Relaxed structures from a DFT study of an O vacancy holding one H in amorphous In-Ga-Zn oxide (In:Ga:Zn = 1:3:6)

They can include metastable forms and reference structures, such as a clean host or a free molecule. Learned potentials proposed many of the starting structures, and made any amorphous part.

A periodic cell (Ga21HIn7O83Zn42, charge +1), relaxed in r2SCAN:
154
Lattice="12.4301 0 0 0 12.4301 0 0 0 12.4301" pbc="T T T"
Ga 8.149 9.514 0.112
O 0.495 4.433 0.172
Ga 3.632 8.743 0.308
Zn 5.55 11.46 0.352
Zn 3.368 1.557 0.494
Zn 10.967 4.034 0.454
Zn 6.225 6.875 0.471
O 3.482 5.168 0.883
O 7.496 11.075 0.915
Zn 5.213 4.113 0.966
O 5.07 9.712 0.988
Ga 8.788 12.364 1.156
Ga 1.882 4.367 1.349
Zn 11.26 8.642 1.336
O 11.518 6.604 1.44
O 9.34 8.949 1.362
O 4.39 0.206 1.45
O 2.176 2.585 1.697
O 0.716 9.954 1.667
Zn 9.628 5.937 1.777
O 2.745 8.12 1.774
O 10.625 12.163 1.861
O 7.853 1.191 2.092
O 10.032 3.953 2.159
O 5.689 6.325 2.18
Zn 5.939 1.086 2.343
O 5.41 2.933 2.418
Zn 0.033 11.541 2.533
Zn 8.518 2.876 2.772
In 3.578 6.458 2.785
O 1.582 5.366 2.887
Zn 5.182 9.452 2.859
Zn 0.15 6.84 3.073
Ga 1.874 9.285 3.084
Zn 3.411 12.213 3.148
Ga 1.177 2.149 3.211
O 8.489 6.612 3.214
O 1.485 0.28 3.268
O 11.172 8.345 3.403
Zn 11.255 3.252 3.519
In 9.069 8.751 3.455
Ga 6.472 7.14 3.608
O 3.426 10.305 3.615
Zn 10.014 0.011 3.753
O 6.999 8.978 3.772
O 4.61 7.862 4.006
O 1.569 7.745 4.149
O 4.905 0.67 4.164
O 9.741 1.86 4.219
O 7.546 3.732 4.247
O 0.605 10.394 4.207
In 4.622 2.96 4.277
H 12.069 1.169 4.357
O 4.067 5.007 4.433
O 9.69 10.707 4.533
O 2.444 2.672 4.587
Zn 2.136 4.608 4.618
O 11.783 0.414 4.911
O 10.679 4.621 4.944
In 8.578 5.371 4.995
Zn 3.91 9.252 5.236
In 11.374 9.398 5.202
Zn 7.871 2.225 5.335
Ga 0.902 11.836 5.312
O 6.746 6.58 5.356
O 7.452 0.373 5.686
O 9.405 8.225 5.724
Ga 5.64 0.488 5.868
Zn 5.006 5.877 5.942
Zn 10.548 1.72 6.002
Zn 1.474 7.043 5.98
Zn 7.267 8.492 5.972
O 1.051 5.133 6.057
Zn 8.655 11.337 6.099
O 5.432 2.35 6.194
O 2.099 0.315 6.314
Ga 11.859 4.4 6.306
Zn 2.02 2.23 6.479
O 5.378 8.974 6.535
O 12.203 7.956 6.587
O 12.297 10.84 6.695
O 2.686 9.664 6.766
O 12.151 2.598 6.853
O 3.312 6.519 6.858
O 8.856 2.683 6.974
O 8.703 5.734 7.077
O 9.976 0.155 7.186
O 7.802 10.038 7.243
In 10.344 7.091 7.251
O 5.024 11.959 7.318
Zn 3.058 11.505 7.42
O 3.106 3.457 7.546
Zn 0.916 9.352 7.523
O 5.62 4.938 7.619
Zn 3.988 8.203 7.615
Ga 4.994 3.228 7.765
O 11.169 5.119 7.901
Zn 5.954 10.273 7.872
Ga 11.345 11.644 8.081
Ga 8.803 1.269 8.17
Zn 9.286 4.17 8.202
Ga 2.902 5.227 8.182
Zn 7.1 5.978 8.342
Ga 11.892 2.173 8.693
O 1.378 6.198 8.736
O 0.006 0.447 8.955
O 6.905 7.79 9.008
In 8.593 9.283 9.015
O 10.491 10.349 8.961
O 7.501 0.48 9.06
O 10.086 2.304 9.211
O 9.99 7.731 9.241
Zn 5.127 0.116 9.289
O 5.128 2.195 9.326
Ga 12.403 5.177 9.328
O 3.128 11.882 9.349
O 3.493 8.245 9.402
O 0.769 9.084 9.388
O 0.454 3.42 9.571
O 8.336 5.075 9.705
O 5.522 10.086 9.809
O 3.546 4.846 9.888
Ga 1.81 7.668 9.878
Zn 3.518 10.113 10.02
Zn 11.373 9.042 10.088
Zn 1.547 0.134 10.299
Zn 3.496 3.012 10.395
Ga 5.938 8.374 10.48
Zn 9.72 6.291 10.555
O 11.592 5.985 10.686
Zn 7.87 11.967 10.691
O 8.459 10.177 10.847
Ga 6.094 1.998 11.028
Zn 9.569 2.069 11.095
O 5.964 0.148 11.187
O 2.24 1.761 11.215
O 7.75 2.722 11.319
Ga 7.81 4.569 11.435
Zn 0.66 2.828 11.475
Zn 3.547 5.934 11.468
O 1.894 7.043 11.574
O 4.679 7.57 11.692
O 2.637 9.933 11.754
O 0.432 11.82 11.75
O 9.366 0.275 11.859
O 7.242 8.076 11.857
O 11.931 8.89 11.92
O 11.283 2.266 12.024
O 4.717 2.7 12.006
O 6.245 5.112 12.089
Ga 0.867 10.099 12.229
O 9.333 5.275 12.281
Zn 0.179 6.514 12.254
Zn 11.328 0.297 12.367

A periodic cell (Ga21HIn7O83Zn42, charge +1), relaxed in HSE06:
154
Lattice="12.4301 0 0 0 12.4301 0 0 0 12.4301" pbc="T T T"
Ga 8.14 9.521 0.113
O 0.5 4.427 0.185
Ga 3.642 8.747 0.313
Zn 5.548 11.468 0.355
Zn 3.377 1.561 0.489
Zn 10.967 4.015 0.455
Zn 6.217 6.859 0.455
Zn 5.211 4.089 0.949
O 3.493 5.162 0.876
O 7.498 11.089 0.897
O 5.07 9.717 0.993
Ga 8.79 12.367 1.151
Zn 11.232 8.64 1.326
Ga 1.895 4.37 1.35
O 11.519 6.614 1.442
O 9.318 8.963 1.373
O 4.401 0.214 1.455
O 2.189 2.592 1.696
O 0.74 9.958 1.68
Zn 9.633 5.926 1.782
O 2.77 8.118 1.783
O 10.623 12.157 1.862
O 7.864 1.182 2.102
O 10.037 3.95 2.156
O 5.694 6.354 2.182
Zn 5.946 1.094 2.361
O 5.418 2.939 2.43
Zn 0.05 11.539 2.544
Zn 8.528 2.871 2.78
In 3.601 6.454 2.776
O 1.608 5.381 2.875
Zn 5.171 9.434 2.859
Zn 0.155 6.853 3.064
Ga 1.883 9.284 3.087
Ga 1.196 2.143 3.207
O 8.495 6.611 3.224
Zn 3.422 12.207 3.151
O 1.494 0.283 3.258
O 11.159 8.362 3.397
Zn 11.255 3.265 3.527
In 9.068 8.748 3.46
Ga 6.481 7.14 3.614
O 3.428 10.299 3.623
Zn 10.016 0.004 3.75
O 7.007 8.971 3.783
O 4.61 7.856 4.011
O 1.553 7.758 4.147
O 4.907 0.673 4.175
O 9.75 1.853 4.227
O 0.602 10.397 4.221
H 12.075 1.158 4.349
In 4.62 2.961 4.273
O 7.569 3.732 4.255
O 4.076 5.002 4.425
O 9.685 10.705 4.542
O 2.458 2.675 4.582
Zn 2.143 4.609 4.601
O 11.787 0.412 4.903
O 10.668 4.63 4.952
In 8.576 5.373 4.996
Zn 3.906 9.245 5.243
In 11.368 9.396 5.193
Zn 7.896 2.223 5.341
Ga 0.882 11.826 5.335
O 6.747 6.577 5.355
O 7.445 0.377 5.693
O 9.416 8.233 5.728
Ga 5.64 0.502 5.876
Zn 5.005 5.872 5.939
Zn 10.556 1.712 6.004
O 1.039 5.133 6.025
Zn 1.46 7.037 5.972
Zn 7.256 8.497 5.967
Zn 8.646 11.337 6.103
O 5.414 2.358 6.188
O 2.084 0.311 6.317
Ga 11.856 4.403 6.3
Zn 2.038 2.228 6.468
O 5.367 8.969 6.547
O 12.191 7.96 6.575
O 12.277 10.838 6.704
O 2.675 9.659 6.771
O 12.143 2.608 6.854
O 3.309 6.511 6.859
O 8.866 2.685 6.979
O 8.708 5.745 7.068
O 9.974 0.159 7.194
In 10.34 7.099 7.243
O 7.802 10.033 7.255
O 5.021 11.966 7.319
Zn 3.058 11.504 7.411
Zn 0.899 9.349 7.519
O 3.104 3.461 7.551
O 5.62 4.936 7.623
Zn 3.969 8.197 7.619
Ga 4.989 3.232 7.76
O 11.172 5.133 7.888
Zn 5.952 10.274 7.868
Ga 11.334 11.646 8.09
Ga 8.819 1.282 8.176
Zn 9.291 4.182 8.189
Ga 2.908 5.229 8.188
Zn 7.103 5.979 8.347
Ga 11.893 2.176 8.687
O 1.379 6.187 8.733
O 12.426 0.451 8.954
O 6.918 7.79 9.025
In 8.598 9.278 9.014
O 10.477 10.366 8.981
O 7.524 0.533 9.094
O 10.098 2.311 9.207
O 9.992 7.737 9.224
Zn 5.069 0.111 9.305
O 5.125 2.193 9.313
Ga 12.4 5.177 9.314
O 3.108 11.862 9.347
O 3.467 8.233 9.401
O 0.755 9.068 9.381
O 0.443 3.425 9.567
O 8.34 5.071 9.704
O 5.503 10.073 9.799
O 3.543 4.848 9.89
Ga 1.792 7.659 9.877
Zn 3.502 10.092 10.025
Zn 11.371 9.056 10.092
Zn 1.538 0.14 10.306
Zn 3.514 3.013 10.396
Zn 9.724 6.285 10.539
Ga 5.952 8.385 10.487
O 11.594 5.984 10.671
Zn 7.866 11.959 10.687
O 8.431 10.164 10.837
Ga 6.113 1.983 10.994
Zn 9.57 2.049 11.08
O 5.949 0.141 11.169
O 2.24 1.77 11.211
O 7.755 2.719 11.314
Ga 7.826 4.558 11.434
Zn 0.657 2.837 11.468
Zn 3.538 5.95 11.464
O 1.877 7.034 11.567
O 4.679 7.58 11.684
O 2.632 9.921 11.763
O 0.44 11.822 11.767
O 9.368 0.267 11.859
O 7.231 8.087 11.871
O 11.921 8.921 11.93
O 11.282 2.261 12.017
O 4.741 2.68 11.989
O 6.271 5.097 12.103
Zn 0.169 6.49 12.25
Ga 0.87 10.104 12.247
O 9.341 5.266 12.275
Zn 11.327 0.297 12.375

A periodic cell (Ga21HIn7O83Zn42, charge +1), relaxed in r2SCAN:
154
Lattice="12.4301 0 0 0 12.4301 0 0 0 12.4301" pbc="T T T"
Ga 8.133 9.505 0.135
O 0.414 4.394 0.211
Ga 3.656 8.812 0.31
Zn 5.572 11.475 0.311
Zn 3.286 1.507 0.44
Zn 10.842 3.952 0.52
Zn 6.217 6.895 0.489
Zn 5.151 4.145 0.929
O 7.503 11.081 0.919
O 5.101 9.748 0.989
O 3.385 5.191 1.057
Ga 8.789 12.384 1.113
Ga 1.828 4.25 1.342
Zn 11.215 8.673 1.311
O 4.414 0.248 1.412
O 9.288 8.858 1.381
O 11.486 6.623 1.471
O 2.127 2.493 1.701
Zn 9.582 5.953 1.776
O 2.763 8.168 1.757
O 0.779 10.112 1.757
O 10.59 12.144 1.783
O 7.904 1.148 2.166
O 9.78 3.904 2.173
O 5.694 6.339 2.198
Zn 5.988 1.032 2.279
O 5.857 3.023 2.307
Zn 8.034 3.065 2.609
Zn 0.012 11.636 2.683
In 3.605 6.562 2.837
Zn 5.27 9.52 2.87
O 1.202 5.052 2.98
Zn 0.075 6.955 3.1
Ga 1.954 9.314 3.101
H 0.474 4.426 3.212
O 8.471 6.601 3.25
Zn 3.539 12.253 3.167
Ga 1.206 2.069 3.33
O 1.65 0.237 3.362
O 11.213 8.464 3.394
Zn 11.02 3.141 3.537
In 9.087 8.755 3.493
Ga 6.497 7.176 3.612
O 3.556 10.331 3.624
Zn 9.953 12.423 3.663
O 7.017 9.005 3.77
O 1.718 7.538 4.008
O 4.657 7.905 4.043
O 5.068 0.756 4.099
In 5.05 3.123 4.224
O 9.771 1.804 4.351
O 7.355 3.69 4.403
O 4.12 5.047 4.387
O 0.867 10.194 4.397
O 11.825 0.045 4.532
O 2.662 2.669 4.494
O 9.617 10.691 4.51
Zn 2.29 4.53 4.796
O 10.569 4.629 4.92
In 8.521 5.358 5.04
In 11.393 9.535 5.213
Ga 1.003 11.852 5.22
Zn 3.983 9.32 5.274
Zn 8.151 2.211 5.373
O 6.743 6.598 5.361
O 9.424 8.238 5.713
O 7.492 0.408 5.761
Zn 11.011 1.285 5.774
Ga 5.689 0.521 5.855
Zn 1.438 7.018 5.928
O 0.963 5.12 5.957
Zn 4.996 5.982 5.965
Zn 7.302 8.48 6.014
Zn 8.648 11.327 6.099
O 5.133 2.298 6.238
O 2.17 0.293 6.309
Ga 11.784 4.345 6.253
Zn 2.715 2.106 6.362
O 12.228 7.987 6.521
O 5.396 8.926 6.588
O 12.315 10.886 6.73
O 11.956 2.578 6.819
O 2.728 9.645 6.806
O 3.282 6.505 6.851
O 9.981 0.194 7.145
O 8.699 5.783 7.099
O 8.232 2.8 7.218
In 10.377 7.109 7.229
O 7.819 10.019 7.25
O 5.051 11.941 7.273
Zn 3.086 11.485 7.448
Zn 0.924 9.372 7.505
O 3.18 3.485 7.648
O 5.631 5.01 7.623
Zn 3.952 8.201 7.645
Ga 5.106 3.285 7.817
O 11.154 5.133 7.856
Zn 5.974 10.263 7.89
Ga 8.692 1.262 8.075
Ga 11.327 11.666 8.1
Zn 9.203 4.16 8.205
Ga 2.933 5.25 8.24
Zn 7.119 6.026 8.358
Ga 11.815 2.187 8.636
O 1.384 6.196 8.741
O 7.486 0.285 8.971
O 12.394 0.483 8.969
O 6.904 7.823 9.03
In 8.606 9.292 9.036
O 10.475 10.393 9.004
O 9.998 2.307 9.132
Zn 5.287 0.141 9.226
O 10.021 7.757 9.226
Ga 12.376 5.191 9.282
O 5.191 2.23 9.359
O 3.475 8.247 9.445
O 0.75 9.072 9.372
O 3.159 11.922 9.352
O 0.377 3.427 9.537
O 8.324 5.124 9.734
O 5.513 10.101 9.832
Ga 1.78 7.671 9.906
O 3.557 4.88 9.957
Zn 3.505 10.146 10.02
Zn 11.383 9.093 10.124
Zn 1.537 0.164 10.244
Zn 3.471 3.015 10.347
Zn 9.731 6.306 10.536
Ga 5.917 8.384 10.492
O 11.602 6.016 10.662
Zn 7.887 11.948 10.674
O 8.482 10.159 10.881
Zn 9.523 2.076 11.014
Ga 6.059 2.04 11.096
O 5.996 0.191 11.196
O 2.195 1.804 11.178
Zn 0.578 2.838 11.422
O 7.721 2.759 11.363
Ga 7.788 4.61 11.446
Zn 3.504 5.969 11.533
O 1.841 7.019 11.598
O 4.655 7.581 11.728
O 0.45 11.89 11.743
O 9.336 0.302 11.808
O 2.627 9.967 11.764
O 7.215 8.081 11.864
O 11.214 2.28 11.995
O 4.642 2.726 12.033
O 11.94 9.001 11.972
O 6.204 5.146 12.074
Zn 11.305 0.305 12.343
O 9.32 5.304 12.291
Zn 0.139 6.442 12.281
Ga 0.879 10.202 12.316

A periodic cell (Ga21HIn7O83Zn42, charge +1), relaxed in HSE06:
154
Lattice="12.4301 0 0 0 12.4301 0 0 0 12.4301" pbc="T T T"
Ga 8.128 9.516 0.136
O 0.427 4.385 0.218
Ga 3.669 8.816 0.316
Zn 5.572 11.484 0.321
Zn 3.291 1.513 0.443
Zn 10.846 3.941 0.514
Zn 6.212 6.883 0.471
Zn 5.151 4.131 0.928
O 7.506 11.095 0.905
O 5.106 9.75 0.996
O 3.389 5.193 1.062
Ga 8.787 12.397 1.107
Ga 1.838 4.25 1.349
Zn 11.188 8.664 1.292
O 4.418 0.249 1.417
O 9.272 8.878 1.393
O 11.486 6.63 1.463
O 2.143 2.5 1.714
Zn 9.588 5.94 1.78
O 2.79 8.165 1.765
O 0.808 10.116 1.762
O 10.579 12.147 1.782
O 7.887 1.167 2.132
O 9.79 3.906 2.166
O 5.705 6.372 2.199
Zn 5.974 1.054 2.302
O 5.813 3.031 2.342
Zn 8.053 3.055 2.628
Zn 0.035 11.626 2.698
In 3.635 6.569 2.831
Zn 5.266 9.504 2.875
O 1.198 5.053 2.974
Zn 0.072 6.968 3.092
Ga 1.962 9.311 3.105
H 0.482 4.427 3.211
Zn 3.542 12.241 3.168
Ga 1.217 2.068 3.337
O 8.481 6.602 3.26
O 1.658 0.242 3.374
O 11.208 8.47 3.388
Zn 11.006 3.139 3.543
In 9.094 8.753 3.5
Ga 6.515 7.174 3.618
O 3.555 10.322 3.633
Zn 9.976 12.41 3.664
O 7.032 8.998 3.789
O 1.715 7.544 4.001
O 4.667 7.904 4.05
O 5.056 0.754 4.116
In 5.008 3.116 4.235
O 9.766 1.791 4.348
O 7.378 3.694 4.398
O 4.117 5.053 4.379
O 0.856 10.198 4.394
O 11.834 0.059 4.533
O 2.667 2.677 4.511
O 9.629 10.682 4.518
Zn 2.281 4.542 4.772
O 10.564 4.629 4.925
In 8.523 5.354 5.04
In 11.392 9.52 5.209
Ga 0.991 11.845 5.231
Zn 3.982 9.314 5.282
Zn 8.145 2.205 5.375
O 6.748 6.593 5.361
O 9.447 8.242 5.715
O 7.484 0.399 5.75
Zn 11.004 1.287 5.775
Ga 5.69 0.531 5.862
O 0.957 5.118 5.946
Zn 1.431 7.011 5.92
Zn 4.996 5.978 5.963
Zn 7.292 8.487 6.003
Zn 8.645 11.326 6.099
O 5.168 2.317 6.232
Ga 11.783 4.346 6.247
O 2.142 0.294 6.324
Zn 2.657 2.114 6.376
O 12.224 7.982 6.515
O 5.389 8.922 6.6
O 12.294 10.876 6.726
O 11.957 2.582 6.816
O 2.72 9.649 6.808
O 3.282 6.501 6.857
O 9.982 0.196 7.147
O 8.704 5.79 7.09
O 8.261 2.793 7.212
In 10.375 7.112 7.224
O 7.824 10.009 7.254
O 5.051 11.947 7.273
Zn 3.087 11.492 7.445
Zn 0.912 9.37 7.499
O 3.179 3.488 7.643
O 5.627 5.009 7.629
Zn 3.934 8.201 7.65
Ga 5.097 3.288 7.811
O 11.155 5.14 7.843
Zn 5.977 10.264 7.883
Ga 8.704 1.265 8.082
Ga 11.321 11.665 8.097
Zn 9.202 4.166 8.195
Ga 2.938 5.251 8.244
Zn 7.12 6.029 8.358
Ga 11.814 2.182 8.628
O 1.385 6.184 8.745
O 7.496 0.303 8.977
O 12.391 0.48 8.959
O 6.921 7.824 9.045
In 8.614 9.289 9.032
O 10.464 10.407 9.014
O 10.007 2.3 9.13
Zn 5.262 0.139 9.234
O 10.024 7.762 9.21
Ga 12.373 5.186 9.269
O 5.189 2.235 9.351
O 3.453 8.243 9.444
O 0.739 9.058 9.362
O 3.152 11.909 9.353
O 0.364 3.425 9.529
O 8.326 5.122 9.731
O 5.503 10.091 9.822
Ga 1.766 7.665 9.902
O 3.552 4.881 9.958
Zn 3.499 10.135 10.028
Zn 11.385 9.111 10.124
Zn 1.535 0.17 10.249
Zn 3.486 3.016 10.353
Zn 9.733 6.301 10.521
Ga 5.936 8.397 10.498
O 11.598 5.999 10.65
Zn 7.885 11.943 10.67
O 8.46 10.147 10.871
Zn 9.528 2.062 11.006
Ga 6.068 2.034 11.079
O 5.99 0.191 11.186
O 2.196 1.812 11.179
O 7.724 2.756 11.339
Zn 0.574 2.843 11.413
Ga 7.8 4.601 11.441
Zn 3.496 5.986 11.528
O 1.827 7.014 11.59
O 4.658 7.592 11.717
O 9.337 0.296 11.805
O 2.628 9.959 11.775
O 0.457 11.892 11.754
O 7.21 8.096 11.877
O 11.214 2.276 11.992
O 4.66 2.715 12.027
O 11.932 9.033 11.977
O 6.227 5.128 12.092
O 9.322 5.294 12.285
Zn 0.135 6.415 12.27
Ga 0.886 10.207 12.328
Zn 11.304 0.302 12.351

A periodic cell (Ga21HIn7O83Zn42, charge +1), relaxed in r2SCAN:
154
Lattice="12.4301 0 0 0 12.4301 0 0 0 12.4301" pbc="T T T"
Ga 8.16 9.478 0.134
O 0.43 4.418 0.233
Ga 3.608 8.781 0.301
Zn 5.564 11.458 0.334
Zn 3.243 1.566 0.529
Zn 10.88 3.998 0.53
Zn 6.168 6.88 0.468
Zn 5.153 4.148 0.901
O 3.433 5.163 0.893
O 7.513 11.047 0.917
O 5.051 9.735 0.982
Ga 8.8 12.345 1.171
O 4.406 0.252 1.405
Ga 1.834 4.351 1.399
Zn 11.266 8.651 1.352
O 9.32 8.845 1.384
O 11.494 6.593 1.468
Zn 9.566 5.995 1.735
O 0.677 9.932 1.674
O 2.741 8.152 1.771
O 10.621 12.113 1.815
O 2.231 2.634 1.863
O 9.736 3.95 2.126
O 7.874 1.122 2.159
O 5.631 6.285 2.175
Zn 5.955 1.05 2.257
O 5.96 3.053 2.26
Zn 8.069 3.04 2.536
Zn 0.061 11.551 2.561
In 3.514 6.468 2.782
O 1.559 0.29 2.939
O 1.591 5.372 2.933
Zn 5.183 9.483 2.859
Ga 0.84 2.01 3.058
Zn 0.138 6.839 3.097
Ga 1.894 9.314 3.081
Zn 3.438 12.272 3.118
O 8.409 6.6 3.194
Zn 11.004 3.189 3.433
O 11.172 8.343 3.426
In 9.056 8.731 3.485
Ga 6.43 7.148 3.574
O 3.483 10.342 3.612
Zn 10.166 0.005 3.723
O 6.958 8.978 3.745
O 4.569 7.823 4.01
O 4.958 0.863 4.081
O 1.59 7.755 4.138
In 5.355 3.214 4.242
O 0.715 10.394 4.233
O 9.755 1.817 4.309
O 7.439 3.68 4.412
O 4.061 4.828 4.446
O 9.721 10.698 4.545
O 11.977 0.405 4.634
Zn 2.135 4.52 4.636
O 1.723 2.591 4.847
O 10.549 4.635 4.888
In 8.536 5.428 5.006
Zn 3.885 9.234 5.229
In 11.429 9.466 5.162
O 6.668 6.533 5.31
Ga 0.922 11.875 5.333
Zn 8.173 2.157 5.376
H 0.934 2.559 5.426
O 7.432 0.369 5.655
O 9.284 8.139 5.658
Ga 5.637 0.5 5.806
Zn 10.893 1.427 5.841
Zn 4.941 5.904 5.949
O 0.94 5.179 5.958
Zn 1.416 7.054 5.962
Zn 7.234 8.451 5.968
Zn 8.63 11.333 6.066
O 2.35 0.203 6.158
O 5.068 2.287 6.242
Ga 11.742 4.454 6.251
Zn 2.922 2.01 6.382
O 5.35 8.918 6.535
O 12.146 8.015 6.569
O 12.328 10.909 6.715
O 11.951 2.677 6.825
O 2.668 9.598 6.772
O 3.276 6.478 6.851
O 9.953 0.213 7.142
O 8.655 5.763 7.084
O 8.22 2.747 7.224
In 10.287 7.137 7.237
O 7.795 10.014 7.204
O 5.056 11.937 7.263
Zn 3.108 11.416 7.438
Zn 0.886 9.371 7.535
O 5.648 4.974 7.607
Zn 3.946 8.171 7.627
O 3.175 3.443 7.659
Zn 5.949 10.236 7.843
Ga 5.095 3.276 7.862
O 11.108 5.18 7.866
Ga 8.698 1.254 8.144
Ga 11.314 11.693 8.08
Zn 9.156 4.155 8.189
Ga 2.886 5.213 8.215
Zn 7.09 6.035 8.361
Ga 11.821 2.225 8.642
O 1.37 6.211 8.724
O 12.408 0.51 8.916
O 10.467 10.382 8.93
O 7.514 0.225 8.999
O 6.865 7.84 9.011
In 8.56 9.336 9.016
Zn 5.344 0.098 9.231
O 10.004 2.306 9.157
O 9.949 7.774 9.221
Ga 12.35 5.225 9.275
O 3.126 11.916 9.324
O 5.203 2.192 9.371
O 3.458 8.276 9.416
O 0.723 9.086 9.389
O 0.37 3.465 9.547
O 8.31 5.125 9.712
O 5.51 10.122 9.8
O 3.542 4.851 9.918
Ga 1.773 7.684 9.891
Zn 3.499 10.161 10.023
Zn 11.326 9.076 10.094
Zn 1.531 0.166 10.261
Zn 3.471 3 10.39
Zn 9.709 6.324 10.534
Ga 5.9 8.401 10.489
O 11.587 6.052 10.653
Zn 7.909 11.941 10.742
O 8.529 10.148 10.887
Ga 6.064 2.013 11.117
Zn 9.537 2.083 11.061
O 6.018 0.164 11.215
O 2.172 1.801 11.227
O 7.725 2.752 11.347
Zn 0.588 2.886 11.435
Ga 7.789 4.607 11.427
Zn 3.497 5.954 11.483
O 1.844 7.042 11.582
O 4.635 7.59 11.693
O 2.6 9.954 11.748
O 0.412 11.843 11.709
O 9.351 0.304 11.866
O 7.189 8.09 11.87
O 11.883 8.933 11.923
O 11.231 2.293 12.014
O 4.645 2.691 12.043
O 6.202 5.145 12.03
Ga 0.829 10.13 12.233
O 9.315 5.324 12.258
Zn 0.135 6.482 12.267
Zn 11.318 0.317 12.361

A periodic cell (Ga21HIn7O83Zn42, charge +1), relaxed in HSE06:
154
Lattice="12.4301 0 0 0 12.4301 0 0 0 12.4301" pbc="T T T"
Ga 8.155 9.488 0.142
O 0.435 4.415 0.242
Ga 3.619 8.789 0.305
Zn 5.566 11.467 0.339
Zn 3.25 1.571 0.526
Zn 10.881 3.979 0.53
Zn 6.162 6.869 0.455
Zn 5.16 4.136 0.891
O 3.446 5.165 0.885
O 7.515 11.062 0.905
O 5.052 9.741 0.987
Ga 8.8 12.353 1.164
Zn 11.245 8.654 1.346
O 4.417 0.26 1.41
Ga 1.848 4.362 1.393
O 9.305 8.87 1.402
O 11.496 6.604 1.468
Zn 9.575 5.978 1.743
O 0.69 9.94 1.688
O 2.761 8.158 1.776
O 10.614 12.115 1.816
O 2.237 2.649 1.852
O 9.737 3.943 2.123
O 7.876 1.124 2.152
O 5.632 6.307 2.177
Zn 5.955 1.063 2.28
O 5.954 3.061 2.277
Zn 8.067 3.036 2.545
Zn 0.077 11.559 2.58
In 3.533 6.474 2.765
O 1.572 0.306 2.912
O 1.624 5.393 2.917
Zn 5.176 9.468 2.861
Ga 0.857 2.017 3.044
Zn 0.145 6.853 3.088
Ga 1.902 9.319 3.083
Zn 3.445 12.27 3.117
O 8.412 6.59 3.202
Zn 10.99 3.184 3.445
O 11.163 8.353 3.426
In 9.056 8.716 3.497
Ga 6.435 7.143 3.581
O 3.487 10.34 3.619
Zn 10.165 12.423 3.723
O 6.964 8.965 3.752
O 4.566 7.818 4.011
O 4.959 0.873 4.096
O 1.576 7.772 4.135
In 5.362 3.217 4.25
O 0.723 10.4 4.247
O 9.758 1.803 4.319
O 7.437 3.675 4.42
O 4.072 4.817 4.448
O 11.982 0.389 4.625
Zn 2.14 4.524 4.617
O 9.727 10.686 4.559
O 1.736 2.597 4.845
O 10.525 4.63 4.899
In 8.525 5.425 5.011
In 11.437 9.468 5.146
Zn 3.884 9.229 5.235
O 6.664 6.522 5.307
Zn 8.177 2.15 5.379
H 0.941 2.574 5.407
Ga 0.908 11.868 5.36
O 7.427 0.364 5.655
O 9.274 8.126 5.656
Ga 5.64 0.51 5.815
Zn 10.908 1.412 5.838
O 0.914 5.185 5.91
Zn 4.935 5.895 5.951
Zn 1.4 7.051 5.951
Zn 7.228 8.449 5.965
Zn 8.628 11.329 6.073
O 2.328 0.209 6.177
O 5.068 2.293 6.245
Ga 11.734 4.452 6.241
Zn 2.915 2.016 6.383
O 5.344 8.909 6.546
O 12.128 8.022 6.554
O 12.311 10.905 6.724
O 11.949 2.681 6.821
O 2.661 9.598 6.778
O 3.269 6.473 6.855
O 9.957 0.214 7.146
O 8.654 5.767 7.079
O 8.237 2.743 7.221
In 10.278 7.14 7.224
O 7.802 10.005 7.217
O 5.059 11.937 7.26
Zn 3.111 11.42 7.436
Zn 0.872 9.368 7.531
O 5.642 4.974 7.617
Zn 3.926 8.169 7.63
O 3.174 3.449 7.665
Zn 5.954 10.232 7.839
Ga 5.087 3.28 7.861
O 11.11 5.191 7.85
Ga 8.706 1.256 8.144
Ga 11.307 11.693 8.09
Zn 9.153 4.159 8.178
Ga 2.895 5.216 8.224
Zn 7.091 6.035 8.368
Ga 11.82 2.223 8.633
O 1.37 6.198 8.723
O 12.404 0.513 8.911
O 7.518 0.247 9.005
O 6.884 7.84 9.031
In 8.57 9.331 9.018
O 10.456 10.402 8.957
Zn 5.321 0.095 9.236
O 10.01 2.3 9.151
O 9.954 7.779 9.2
Ga 12.345 5.224 9.26
O 3.125 11.902 9.327
O 5.202 2.196 9.366
O 3.434 8.268 9.415
O 0.711 9.069 9.381
O 0.35 3.467 9.543
O 8.316 5.121 9.712
O 5.5 10.111 9.794
O 3.543 4.854 9.922
Ga 1.758 7.676 9.889
Zn 3.491 10.144 10.03
Zn 11.329 9.086 10.098
Zn 1.533 0.171 10.265
Zn 3.487 3.001 10.391
Zn 9.714 6.319 10.518
Ga 5.922 8.415 10.5
O 11.588 6.052 10.636
Zn 7.903 11.934 10.735
O 8.5 10.134 10.881
Zn 9.542 2.066 11.049
Ga 6.074 2.007 11.099
O 6.012 0.165 11.206
O 2.174 1.811 11.224
O 7.729 2.748 11.332
Zn 0.583 2.893 11.429
Ga 7.806 4.597 11.424
Zn 3.494 5.972 11.478
O 1.831 7.035 11.575
O 4.639 7.604 11.685
O 0.417 11.842 11.717
O 2.596 9.946 11.757
O 9.35 0.296 11.861
O 7.184 8.102 11.89
O 11.879 8.958 11.932
O 11.231 2.286 12.011
O 4.663 2.681 12.035
O 6.23 5.134 12.041
O 9.324 5.311 12.254
Zn 0.125 6.463 12.259
Ga 0.832 10.136 12.251
Zn 11.317 0.312 12.368
